Relaxed surfaces of Cu10Si3 (P-43m)

Miller indices refer to the conventional cell with roughly a = 8.5 Å. A slab's termination, or an adsorbate's site, needn't be the most stable one. Unless it was free, the lattice is the bulk crystal's, which may come from another functional.

A (110) slab (80 Cu and 24 Si atoms), relaxed in r2SCAN with the first 36 atoms held:
104
Lattice="8.4861 0 0 0 12.0012 0 0 0 24.5954" pbc="T T F"
Cu 0.897 0 10.566
Cu 5.2 6.001 10.651
Cu 5.818 2.069 11.002
Si 1.571 3.954 11.03
Si 1.571 8.047 11.03
Cu 5.818 9.932 11.002
Si 6.915 4.268 11.344
Si 6.915 7.733 11.344
Cu 2.668 1.704 11.366
Cu 0 2.138 11.435
Cu 4.243 3.866 11.432
Cu 2.763 6.001 11.39
Cu 4.243 8.136 11.432
Cu 0 9.864 11.435
Cu 2.668 10.297 11.366
Si 4.465 0 11.519
Cu 6.928 0 11.5
Cu 0.258 6.001 11.525
Cu 0.258 0 13.071
Si 4.465 6.001 13.076
Cu 6.928 6.001 13.095
Cu 2.763 0 13.205
Cu 4.243 2.135 13.163
Cu 0 3.863 13.16
Cu 2.668 4.296 13.229
Cu 2.668 7.705 13.229
Cu 0 8.138 13.16
Cu 4.243 9.866 13.163
Si 6.915 1.733 13.252
Si 6.915 10.269 13.252
Si 1.571 2.046 13.565
Cu 5.818 3.932 13.594
Cu 5.818 8.069 13.594
Si 1.571 9.955 13.565
Cu 5.2 0 13.944
Cu 0.897 6.001 14.03
Si 4.692 0 7.013
Cu 0.092 6.001 7.104
Cu 7.103 0 7.219
Cu 2.877 1.536 7.208
Cu 8.409 2.362 7.241
Cu 4.156 3.805 7.221
Si 6.809 4.303 7.24
Cu 2.703 6.001 7.234
Si 6.809 7.698 7.24
Cu 4.156 8.196 7.221
Cu 8.409 9.639 7.241
Cu 2.877 10.465 7.208
Si 1.716 3.913 7.38
Si 1.716 8.088 7.38
Cu 5.881 2.069 7.559
Cu 5.881 9.932 7.559
Cu 0.932 0 7.948
Cu 5.102 6.001 7.888
Cu 1.611 2.215 9.228
Si 4.091 2.165 9.213
Cu 7.196 6.001 9.239
Cu 1.611 9.786 9.228
Si 4.091 9.836 9.213
Cu 3.028 0 9.339
Cu 5.49 0 9.348
Cu 7.635 1.292 9.284
Cu 8.273 3.831 9.328
Cu 5.716 3.914 9.324
Cu 3.222 4.605 9.312
Cu 1.198 6.001 9.303
Cu 3.222 7.396 9.312
Cu 5.716 8.087 9.324
Cu 8.273 8.171 9.328
Cu 7.635 10.709 9.284
Cu 5.49 6.001 15.248
Cu 1.198 0 15.292
Cu 3.222 1.396 15.283
Cu 5.716 2.086 15.272
Cu 8.273 2.17 15.267
Cu 7.635 4.708 15.311
Cu 3.028 6.001 15.256
Cu 7.635 7.293 15.311
Cu 8.273 9.831 15.267
Cu 5.716 9.915 15.272
Cu 3.222 10.606 15.283
Cu 7.196 0 15.356
Cu 1.611 3.786 15.367
Si 4.091 3.835 15.383
Cu 1.611 8.216 15.367
Si 4.091 8.166 15.383
Cu 0.932 6.001 16.648
Cu 5.102 0 16.708
Cu 5.881 3.932 17.036
Cu 5.881 8.07 17.036
Si 1.716 2.087 17.215
Si 1.716 9.914 17.215
Cu 2.703 0 17.362
Si 6.809 1.697 17.355
Cu 4.156 2.196 17.374
Cu 8.409 3.639 17.355
Cu 2.877 4.464 17.388
Cu 7.103 6.001 17.377
Cu 2.877 7.537 17.388
Cu 8.409 8.363 17.355
Cu 4.156 9.806 17.374
Si 6.809 10.304 17.355
Cu 0.092 0 17.492
Si 4.692 6.001 17.582

A (100) slab (80 Cu and 24 Si atoms), relaxed in r2SCAN with the first 56 atoms held:
104
Lattice="8.4861 0 0 0 8.4861 0 0 0 31.1256" pbc="T T F"
Cu 2.668 0.258 11.309
Cu 0.258 2.668 11.309
Cu 8.228 5.818 11.309
Cu 5.818 8.228 11.309
Cu 2.763 2.763 11.404
Cu 5.723 5.723 11.404
Cu 0 0 11.664
Cu 5.2 3.286 11.927
Cu 3.286 5.2 11.927
Si 6.915 1.571 12.662
Si 1.571 6.915 12.662
Cu 4.243 1.224 12.884
Cu 1.224 4.243 12.884
Cu 7.262 4.243 12.884
Cu 4.243 7.262 12.884
Si 1.571 1.571 13.106
Si 6.915 6.915 13.106
Cu 3.286 3.286 13.841
Cu 5.2 5.2 13.841
Cu 0 0 14.104
Cu 5.723 2.763 14.364
Cu 2.763 5.723 14.364
Cu 5.818 0.258 14.459
Cu 8.228 2.668 14.459
Cu 0.258 5.818 14.459
Cu 2.668 8.228 14.459
Cu 1.558 1.558 15.57
Si 4.021 1.571 15.556
Si 1.571 4.021 15.556
Si 6.915 4.465 15.556
Si 4.465 6.915 15.556
Cu 6.928 6.928 15.57
Cu 4.243 4.243 15.903
Cu 7.589 0.897 16.23
Cu 0.897 7.589 16.23
Cu 5.818 2.668 16.87
Cu 2.668 5.818 16.87
Cu 3.023 0 17.127
Cu 5.463 0 17.127
Cu 0 3.023 17.127
Cu 0 5.463 17.127
Cu 2.668 2.668 17.385
Cu 5.818 5.818 17.385
Cu 0.897 0.897 18.024
Cu 7.589 7.589 18.024
Cu 4.243 4.243 18.351
Si 4.465 1.571 18.698
Cu 6.928 1.558 18.685
Si 6.915 4.021 18.698
Si 1.571 4.465 18.698
Cu 1.558 6.928 18.685
Si 4.021 6.915 18.698
Cu 2.668 0.258 19.795
Cu 0.258 2.668 19.795
Cu 8.228 5.818 19.795
Cu 5.818 8.228 19.795
Cu 1.546 1.546 7.231
Si 4.119 1.511 7.389
Cu 3.8 3.8 7.363
Si 1.511 4.119 7.389
Cu 7.569 0.843 7.812
Cu 0.843 7.569 7.812
Cu 5.855 2.815 8.321
Cu 2.815 5.855 8.321
Cu 8.428 2.969 8.664
Cu 8.428 5.445 8.676
Cu 2.969 8.428 8.664
Cu 5.445 8.428 8.676
Cu 5.849 5.849 8.765
Cu 2.55 2.55 9.094
Cu 7.516 7.516 9.528
Cu 0.811 0.811 9.55
Cu 4.258 4.258 9.772
Si 6.875 4.094 10.096
Si 4.094 6.875 10.096
Si 4.449 1.58 10.162
Cu 6.868 1.607 10.202
Si 1.58 4.449 10.162
Cu 1.607 6.868 10.202
Cu 2.74 2.74 19.895
Cu 5.692 5.692 19.872
Cu 8.478 8.478 20.121
Cu 5.181 3.237 20.415
Cu 3.237 5.181 20.415
Si 6.858 1.526 21.142
Si 1.526 6.858 21.142
Cu 7.243 4.232 21.282
Cu 4.232 7.243 21.282
Cu 4.212 1.22 21.507
Cu 1.22 4.212 21.507
Si 6.842 6.842 21.609
Si 1.745 1.745 21.845
Cu 3.409 3.409 22.303
Cu 5.149 5.149 22.432
Cu 0.01 0.01 22.576
Cu 8.257 2.522 22.814
Cu 5.766 2.769 22.843
Cu 2.769 5.766 22.843
Cu 2.522 8.257 22.814
Cu 5.97 0.24 22.903
Cu 0.24 5.97 22.903
Si 7.159 4.408 23.756
Si 4.408 7.159 23.756
Cu 6.639 6.639 23.969
